Relaxed structures from a DFT study of the step O-HfCl3* + N2H4 → O-HfCl2(NHNH2)* + HCl (earlier: HfCl4 binds at O-H and loses Cl as HCl) on α-cristobalite SiO2(101) with 4.9 single silanols per nm²

They can include metastable forms, forms that only their symmetry keeps from distorting, and reference structures, such as a clean host or a free molecule. Many lattices were held, and may come from another functional. Learned potentials proposed many of the starting structures, and made any amorphous part.

A slab (2 Cl, 18 H, 1 Hf, 2 N, 64 O and 32 Si atoms), relaxed in r2SCAN+rVV10 with the first 40 atoms held:
119
Lattice="12.8567 0 0 -2.0524 12.6918 0 0 0 21" pbc="T T F"
H 7.08 2.814 4.75
H 3.353 5.987 4.75
H -0.375 9.16 4.75
H 8.755 12.333 4.75
H 1.73 0.184 5.224
H 10.859 3.357 5.224
H 7.132 6.53 5.224
H 3.405 9.703 5.224
O 5.86 1.102 6.082
Si 6.589 2.542 6.105
O 2.133 4.275 6.082
Si 2.862 5.715 6.105
O 11.262 7.448 6.082
Si -0.866 8.888 6.105
O 7.535 10.621 6.082
Si 8.264 12.061 6.105
O 9.267 0.518 6.524
O 5.539 3.691 6.524
O 1.812 6.864 6.524
O 10.941 10.037 6.524
Si 2.254 0.295 6.593
O 0 2.816 6.648
Si 11.383 3.467 6.593
O 9.129 5.989 6.648
Si 7.656 6.64 6.593
O 5.402 9.162 6.648
Si 3.929 9.813 6.593
O 1.675 12.335 6.648
O 2.383 1.84 7.04
O 11.512 5.013 7.04
O 7.785 8.186 7.04
O 4.058 11.358 7.04
Si 5.232 0.017 7.095
Si 1.505 3.19 7.095
Si 10.634 6.363 7.095
Si 6.907 9.536 7.095
O 7.806 2.577 7.164
O 4.078 5.75 7.164
O 0.351 8.923 7.164
O 9.481 12.096 7.164
Si 9.107 1.719 7.604
O 10.408 2.675 7.618
Si 5.377 4.894 7.607
O 6.683 5.846 7.617
Si 1.647 8.063 7.597
O 2.954 9.017 7.618
Si 10.783 11.238 7.602
O -0.774 12.198 7.614
O 5.23 0.679 8.569
O 1.533 3.841 8.566
O 10.639 6.999 8.578
O 6.953 10.165 8.58
O 8.922 1.133 9.104
O 5.181 4.346 9.117
O 1.418 7.458 9.076
O 10.615 10.658 9.099
Si 4.585 0.414 10.022
O 0.084 2.171 9.977
Si 0.866 3.589 10.007
O 9.23 5.338 10.041
Si 10.003 6.764 10.041
O 5.541 8.455 9.981
Si 6.32 9.874 10.029
O 1.781 11.675 9.986
O -0.158 4.79 10.345
O 3.579 1.6 10.439
O 8.988 7.969 10.396
O 5.273 11.066 10.37
Si 9.428 1.34 10.632
Si 1.934 7.655 10.595
Si -1.736 10.878 10.626
Si 5.671 4.527 10.653
O 3.408 7.011 10.768
O 10.9 0.734 10.872
O 7.142 3.9 10.86
O -0.271 10.247 10.865
O 9.513 2.9 11.023
O 2.093 9.218 10.954
O -1.609 12.448 10.981
O 5.806 0.417 11.097
Si 12.45 1.12 11.117
O 2.031 3.614 11.123
Si 8.683 4.283 11.147
O 5.777 6.08 11.096
O 11.186 6.791 11.141
Si 4.923 7.453 11.096
Si 1.283 10.608 11.112
O 7.459 9.917 11.169
Si 5.059 12.24 11.444
Si -0.371 5.905 11.505
O 8.385 0.526 11.589
Si 3.335 2.763 11.555
O 4.643 3.722 11.609
O 0.917 6.885 11.588
Si 8.818 9.104 11.551
O 10.061 10.131 11.583
O 5.091 8.276 12.491
O -0.19 1.797 12.582
O 8.822 4.91 12.638
O 1.636 11.228 12.555
O -0.716 5.184 12.92
O 4.712 11.517 12.909
H 0.696 1.713 12.966
O 2.963 2.162 13.006
H 9.717 5.08 12.961
O 8.719 8.466 13.029
H 5.088 10.629 13.037
H -0.357 4.303 13.075
H 8.094 7.75 13.171
H 4.506 8.148 13.248
H 5.838 1.594 13.377
H 3.683 1.786 13.565
N 5.276 0.984 13.962
Hf 2.677 11.683 14.138
Cl 3.663 9.661 15.018
H 6.981 0.594 15.065
N 5.971 0.597 15.168
Cl 0.937 11.981 15.688
H 5.693 1.148 15.974

A slab (2 Cl, 18 H, 1 Hf, 2 N, 64 O and 32 Si atoms), relaxed in rev-vdW-DF2 with the first 40 atoms held:
119
Lattice="12.8567 0 0 -2.0524 12.6918 0 0 0 21" pbc="T T F"
H 7.08 2.814 4.75
H 3.353 5.987 4.75
H -0.375 9.16 4.75
H 8.755 12.333 4.75
H 1.73 0.184 5.224
H 10.859 3.357 5.224
H 7.132 6.53 5.224
H 3.405 9.703 5.224
O 5.86 1.102 6.082
Si 6.589 2.542 6.105
O 2.133 4.275 6.082
Si 2.862 5.715 6.105
O 11.262 7.448 6.082
Si -0.866 8.888 6.105
O 7.535 10.621 6.082
Si 8.264 12.061 6.105
O 9.267 0.518 6.524
O 5.539 3.691 6.524
O 1.812 6.864 6.524
O 10.941 10.037 6.524
Si 2.254 0.295 6.593
O 0 2.816 6.648
Si 11.383 3.467 6.593
O 9.129 5.989 6.648
Si 7.656 6.64 6.593
O 5.402 9.162 6.648
Si 3.929 9.813 6.593
O 1.675 12.335 6.648
O 2.383 1.84 7.04
O 11.512 5.013 7.04
O 7.785 8.186 7.04
O 4.058 11.358 7.04
Si 5.232 0.017 7.095
Si 1.505 3.19 7.095
Si 10.634 6.363 7.095
Si 6.907 9.536 7.095
O 7.806 2.577 7.164
O 4.078 5.75 7.164
O 0.351 8.923 7.164
O 9.481 12.096 7.164
Si 9.108 1.714 7.625
O 10.417 2.676 7.649
Si 5.379 4.889 7.628
O 6.692 5.847 7.648
Si 1.648 8.058 7.62
O 2.963 9.017 7.65
Si 10.784 11.234 7.624
O -0.764 12.197 7.646
O 5.231 0.683 8.585
O 1.538 3.853 8.576
O 10.639 7.011 8.589
O 6.957 10.175 8.592
O 8.913 1.116 9.133
O 5.17 4.324 9.144
O 1.404 7.44 9.105
O 10.596 10.644 9.128
Si 4.575 0.415 10.046
O 0.089 2.153 9.991
Si 0.857 3.592 10.023
O 5.538 8.442 9.998
Si 6.309 9.879 10.047
O 1.78 11.657 10.013
O 9.228 5.326 10.06
Si 9.993 6.771 10.06
O -0.195 4.787 10.353
O 8.954 7.974 10.413
O 5.237 11.071 10.378
O 3.544 1.601 10.455
Si 1.942 7.625 10.633
Si 9.442 1.317 10.667
Si 5.683 4.501 10.687
Si -1.73 10.854 10.661
O 3.418 6.952 10.792
O 10.916 0.678 10.9
O 7.156 3.842 10.887
O -0.266 10.181 10.881
O 2.135 9.195 11.003
O -1.558 12.432 11.028
O 5.791 0.441 11.147
O 9.566 2.886 11.065
O 5.824 6.063 11.134
Si 4.935 7.429 11.13
Si 12.469 1.1 11.154
O 2.019 3.645 11.16
Si 8.699 4.263 11.186
O 11.176 6.82 11.178
O 7.439 9.943 11.213
Si 1.288 10.581 11.151
Si -0.393 5.895 11.542
Si 5.044 12.236 11.486
O 8.389 0.515 11.644
Si 3.317 2.763 11.595
O 0.921 6.86 11.647
Si 8.797 9.102 11.596
O 10.059 10.125 11.642
O 4.649 3.707 11.666
O 5.095 8.262 12.537
O -0.181 1.798 12.627
O 1.612 11.207 12.61
O 8.826 4.897 12.689
H 0.716 1.717 13.014
H 9.733 5.048 13.021
O -0.769 5.151 12.954
O 4.694 11.494 12.956
O 2.925 2.152 13.052
H -0.416 4.253 13.094
O 8.692 8.45 13.082
H 5.078 10.595 13.072
H 8.067 7.717 13.213
H 4.502 8.12 13.298
H 5.807 1.578 13.44
H 3.653 1.766 13.618
N 5.24 0.961 14.03
Hf 2.643 11.65 14.212
Cl 3.65 9.629 15.089
H 6.946 0.584 15.161
N 5.924 0.586 15.251
Cl 0.887 11.936 15.755
H 5.635 1.145 16.06

A slab (2 Cl, 18 H, 1 Hf, 2 N, 64 O and 32 Si atoms), relaxed in PBEsol with the first 40 atoms held:
119
Lattice="12.8567 0 0 -2.0524 12.6918 0 0 0 21" pbc="T T F"
H 7.08 2.814 4.75
H 3.353 5.987 4.75
H -0.375 9.16 4.75
H 8.755 12.333 4.75
H 1.73 0.184 5.224
H 10.859 3.357 5.224
H 7.132 6.53 5.224
H 3.405 9.703 5.224
O 5.86 1.102 6.082
Si 6.589 2.542 6.105
O 2.133 4.275 6.082
Si 2.862 5.715 6.105
O 11.262 7.448 6.082
Si -0.866 8.888 6.105
O 7.535 10.621 6.082
Si 8.264 12.061 6.105
O 9.267 0.518 6.524
O 5.539 3.691 6.524
O 1.812 6.864 6.524
O 10.941 10.037 6.524
Si 2.254 0.295 6.593
O 0 2.816 6.648
Si 11.383 3.467 6.593
O 9.129 5.989 6.648
Si 7.656 6.64 6.593
O 5.402 9.162 6.648
Si 3.929 9.813 6.593
O 1.675 12.335 6.648
O 2.383 1.84 7.04
O 11.512 5.013 7.04
O 7.785 8.186 7.04
O 4.058 11.358 7.04
Si 5.232 0.017 7.095
Si 1.505 3.19 7.095
Si 10.634 6.363 7.095
Si 6.907 9.536 7.095
O 7.806 2.577 7.164
O 4.078 5.75 7.164
O 0.351 8.923 7.164
O 9.481 12.096 7.164
Si 9.11 1.717 7.622
O 10.416 2.676 7.637
Si 5.381 4.894 7.626
O 6.691 5.848 7.634
Si 1.647 8.059 7.613
O 2.959 9.017 7.638
Si 10.785 11.237 7.619
O -0.765 12.197 7.634
O 5.219 0.657 8.591
O 1.541 3.839 8.577
O 10.658 7.004 8.583
O 6.951 10.154 8.598
O 8.928 1.154 9.143
O 1.394 7.451 9.097
O 10.601 10.675 9.13
O 5.199 4.375 9.161
O 0.083 2.143 9.982
Si 0.855 3.576 10.015
O 9.204 5.324 10.008
Si 9.987 6.755 10.034
O 5.492 8.46 9.999
Si 4.57 0.411 10.056
Si 6.304 9.868 10.054
O 1.751 11.671 10.059
O -0.198 4.77 10.329
O 8.961 7.963 10.369
O 5.265 11.083 10.384
O 3.565 1.618 10.451
Si 1.894 7.635 10.633
Si 9.411 1.361 10.689
Si 5.651 4.57 10.72
Si 11.081 10.878 10.678
O 3.371 6.987 10.811
O -0.311 10.231 10.931
O 10.887 0.762 10.967
O 7.128 3.955 10.987
O 2.056 9.2 11.012
O 5.791 0.436 11.143
O 9.492 2.922 11.108
O -1.632 12.446 11.075
Si 12.45 1.142 11.18
O 2.006 3.632 11.157
Si 8.687 4.33 11.198
O 5.748 6.121 11.197
O 11.149 6.782 11.169
Si 4.873 7.491 11.156
O 7.431 9.897 11.219
Si 1.247 10.597 11.187
Si -0.415 5.864 11.518
Si 5.041 12.236 11.489
O 8.367 0.535 11.647
Si 3.312 2.768 11.59
O 0.878 6.846 11.632
Si 8.788 9.054 11.576
O 10.012 10.12 11.627
O 4.618 3.739 11.662
O 4.996 8.388 12.516
O -0.144 1.879 12.622
O 8.945 5.044 12.651
O 1.599 11.185 12.652
O -0.807 5.095 12.912
H 9.89 5.066 12.929
O 4.684 11.488 12.95
H 0.779 1.821 12.959
O 2.925 2.148 13.039
H -0.482 4.175 13.005
H 8.551 7.364 13.029
O 8.668 8.333 13.022
H 5.025 10.563 13.028
H 4.473 8.231 13.327
H 5.741 1.547 13.381
H 3.658 1.716 13.583
N 5.178 0.943 13.988
Hf 2.668 11.621 14.218
Cl 3.73 9.642 15.094
N 5.843 0.63 15.222
H 6.866 0.672 15.164
Cl 0.972 11.851 15.817
H 5.5 1.178 16.019
